Relaxed structures: Fm-3m LaN(100) on P-62m CaP(10-10)

6 cells of LaN(100) on 2 of CaP(10-10), with [011] along [1-210]; the film is strained by +1.9% and +1.7% in the plane and −0.8% along its normal. The learned potential PET-MAD placed the film on the substrate, for up to three pairs of terminations. DFT then relaxed up to 6 Å on each side of the interface, with the rest of the substrate held and the rest of the film rigid, and the same atoms of each slab alone.

The strained slab of Fm-3m LaN(100) alone (54 La and 54 N atoms), relaxed in r2SCAN+rVV10:
108
Lattice="0 7.626 0 -11.4084 0 0 0 0 34.56" pbc="T T F"
La -9.434 0.152 6.878
La -5.631 0.153 6.877
La -1.828 0.152 6.878
La -9.434 3.965 6.877
La -5.631 3.966 6.878
La -1.828 3.965 6.877
N -7.867 2.054 7.018
N -4.063 2.055 7.018
N -0.261 2.055 7.017
N -7.866 5.867 7.018
N -4.064 5.869 7.018
N -0.261 5.868 7.018
N -9.51 0.154 9.327
N -5.707 0.155 9.328
N -1.905 0.154 9.328
N -9.51 3.967 9.328
N -5.708 3.968 9.327
N -1.905 3.967 9.327
La -11.386 2.056 9.401
La -7.584 2.056 9.401
La -3.781 2.056 9.401
La -11.387 5.869 9.401
La -7.584 5.869 9.401
La -3.781 5.869 9.401
La -9.519 0.15 12.036
La -5.716 0.15 12.036
La -1.914 0.15 12.036
N -7.618 2.057 12.036
N -3.815 2.057 12.036
N -0.012 2.057 12.036
La -9.519 3.963 12.036
La -5.716 3.963 12.036
La -1.914 3.963 12.036
N -7.618 5.87 12.036
N -3.815 5.87 12.036
N -0.012 5.87 12.036
N -9.519 0.15 14.658
N -5.716 0.15 14.658
N -1.914 0.15 14.658
La -7.618 2.057 14.658
La -3.815 2.057 14.658
La -0.012 2.057 14.658
N -9.519 3.963 14.658
N -5.716 3.963 14.658
N -1.914 3.963 14.658
La -7.618 5.87 14.658
La -3.815 5.87 14.658
La -0.012 5.87 14.658
La -9.519 0.15 17.281
La -5.716 0.15 17.281
La -1.914 0.15 17.281
N -7.618 2.057 17.281
N -3.815 2.057 17.281
N -0.012 2.057 17.281
La -9.519 3.963 17.281
La -5.716 3.963 17.281
La -1.914 3.963 17.281
N -7.618 5.87 17.281
N -3.815 5.87 17.281
N -0.012 5.87 17.281
N -9.519 0.15 19.904
N -5.716 0.15 19.904
N -1.914 0.15 19.904
La -7.618 2.057 19.904
La -3.815 2.057 19.904
La -0.012 2.057 19.904
N -9.519 3.963 19.904
N -5.716 3.963 19.904
N -1.914 3.963 19.904
La -7.618 5.87 19.904
La -3.815 5.87 19.904
La -0.012 5.87 19.904
La -9.519 0.15 22.526
La -5.716 0.15 22.526
La -1.914 0.15 22.526
N -7.618 2.057 22.526
N -3.815 2.057 22.526
N -0.012 2.057 22.526
La -9.519 3.963 22.526
La -5.716 3.963 22.526
La -1.914 3.963 22.526
N -7.618 5.87 22.526
N -3.815 5.87 22.526
N -0.012 5.87 22.526
La -7.61 2.065 25.084
La -3.807 2.065 25.084
La -0.005 2.065 25.084
La -7.61 5.878 25.084
La -3.807 5.878 25.084
La -0.005 5.878 25.084
N -9.511 0.17 25.151
N -5.708 0.17 25.151
N -1.906 0.17 25.151
N -9.511 3.983 25.151
N -5.708 3.983 25.151
N -1.906 3.983 25.151
N -7.731 1.879 27.499
N -3.928 1.879 27.499
N -0.125 1.879 27.499
N -7.731 5.692 27.499
N -3.928 5.692 27.499
N -0.125 5.692 27.499
La -9.482 0.205 27.586
La -5.679 0.205 27.586
La -1.876 0.205 27.586
La -9.482 4.018 27.586
La -5.679 4.018 27.586
La -1.876 4.018 27.586
